Relaxed structures from a DFT study of the aqueous cleavage of the Si-O bond of SiF3-OSiH3 (a cluster model of SiO2) by two HF; 3 further explicit waters, its parts already together

They can include metastable forms and fragments. Learned potentials proposed many of the starting structures.

The reactants' complex (5 F, 11 H, 4 O and 2 Si atoms, singlet), relaxed in B3LYP-D4 in a continuum of water:
22
pbc="F F F"
F -1.239 1.118 -0.034
Si -0.439 1.628 -1.303
F -1.257 2.886 -1.828
F 0.952 2.206 -0.811
O -0.324 0.565 -2.462
Si 0.312 -0.789 -3.195
F 1.119 -0.661 -0.227
F -1.874 -1.068 2.515
O 1.967 0.343 1.736
O -0.981 -2.117 0.529
O -0.132 0.933 3.218
H -0.198 -1.994 -2.511
H -0.165 -0.753 -4.594
H 1.787 -0.722 -3.153
H 1.522 -0.192 0.662
H -1.515 -1.507 1.665
H 2.441 1.163 1.52
H 1.182 0.613 2.307
H -1.621 -2.1 -0.201
H -0.203 -1.596 0.213
H -0.81 0.26 2.991
H -0.525 1.783 2.965

The products' complex (5 F, 11 H, 4 O and 2 Si atoms, singlet), relaxed in B3LYP-D4 in a continuum of water:
22
pbc="F F F"
F 2.454 0.397 -3.27
Si 1.512 0.64 -1.972
F 0.038 1.297 -2.158
F 2.183 2.141 -1.709
O -1.409 0.505 0.716
Si -1.92 2.054 0.374
F 2.03 0.135 -0.507
F 0.815 -0.904 -2.214
O 0.045 -2.755 1.359
O -1.122 -1.673 -0.597
O 0.812 -0.192 2.023
H -2.765 2.56 1.484
H -0.759 2.957 0.201
H -2.723 1.968 -0.864
H 0.801 -3.318 1.129
H -0.637 -2.21 0.161
H 0.431 -1.932 1.745
H -0.624 0.358 1.312
H -0.432 -1.468 -1.283
H -1.343 -0.776 -0.156
H 1.486 0.042 1.359
H 1.125 0.172 2.866

An intermediate (5 F, 11 H, 4 O and 2 Si atoms, singlet), relaxed in B3LYP-D4 in a continuum of water:
22
pbc="F F F"
F -2.486 -1.626 1.535
Si -1.735 -0.471 0.671
F -1.72 1.069 1.232
F -0.314 -0.768 1.589
O -0.924 -0.85 -0.726
Si -1.422 -0.798 -2.322
F 3.15 -0.108 -0.1
F -3.166 -0.144 -0.156
O 1.688 0.893 1.751
O 0.432 2.931 0.961
O 1.63 -1.879 -0.553
H -0.238 -1.209 -3.11
H -2.532 -1.749 -2.554
H -1.824 0.575 -2.695
H 0.707 -1.518 -0.573
H -0.478 2.581 0.993
H 0.954 0.217 1.767
H 2.33 0.585 1.039
H 0.444 3.681 1.578
H 1.236 1.782 1.435
H 1.78 -2.291 -1.419
H 2.49 -0.903 -0.342

An intermediate (5 F, 11 H, 4 O and 2 Si atoms, singlet), relaxed in B3LYP-D4 in a continuum of water:
22
pbc="F F F"
F -1.965 -0.204 0.898
Si -1.938 -0.164 -0.838
F -1.385 1.417 -0.759
F -3.551 0.259 -0.88
O -0.105 -0.692 -0.717
Si 0.48 -2.265 -0.472
F -2.252 -1.823 -0.829
F -1.79 -0.169 -2.511
O -0.081 0.391 2.5
O 1.473 1.964 1.461
O 1.673 1.17 -1.13
H 1.944 -2.089 -0.35
H -0.088 -2.8 0.778
H 0.16 -3.117 -1.633
H 0.401 -0.425 2.726
H -0.813 0.143 1.855
H 0.619 1.099 2.014
H 0.571 0.037 -0.901
H 1.578 1.751 0.498
H 1.109 2.864 1.5
H 1.412 1.813 -1.811
H 2.547 0.841 -1.4

An intermediate (5 F, 11 H, 4 O and 2 Si atoms, singlet), relaxed in B3LYP-D4 in a continuum of water:
22
pbc="F F F"
F -0.414 -0.603 -2.609
Si 0.327 0.325 -1.415
F -1.09 1.204 -1.125
F 1.168 1.15 -0.224
O -0.043 -0.937 -0.242
Si -0.954 -2.312 -0.495
F -0.699 1.403 2.943
F 0.897 1.383 -2.581
O -1.598 2.579 1.094
O 0.631 -0.586 2.107
O 1.973 -0.693 -1.776
H -2.319 -1.981 -0.959
H -1.036 -2.971 0.831
H -0.293 -3.228 -1.451
H 0.366 -0.713 1.068
H 0.126 0.215 2.468
H -1.19 3.457 1.012
H -1.096 1.947 2.107
H -1.384 2.096 0.258
H 1.583 -0.387 2.165
H 2.344 -1.174 -1.016
H 2.701 -0.174 -2.161

An intermediate (5 F, 11 H, 4 O and 2 Si atoms, singlet), relaxed in B3LYP-D4 in a continuum of water:
22
pbc="F F F"
F -2.054 0.152 -0.689
Si -1.484 -1.135 0.349
F -3.002 -1.151 1.093
F -1.018 0.105 1.519
O 0.114 -1.01 -0.393
Si 1.314 -2.135 -0.313
F -1.995 -2.271 -0.789
F -0.923 -2.339 1.405
O 1.038 1.484 1.658
O -1.126 2.379 -1.296
O 1.134 1.359 -0.878
H 1.948 -2.197 1.029
H 2.354 -1.705 -1.285
H 0.851 -3.492 -0.691
H 0.208 0.878 1.672
H 1.278 1.546 0.662
H 1.764 1.025 2.121
H 0.774 0.414 -0.831
H -1.34 3.071 -0.643
H -1.601 1.518 -1.019
H -0.125 2.129 -1.195
H 1.891 1.375 -1.485
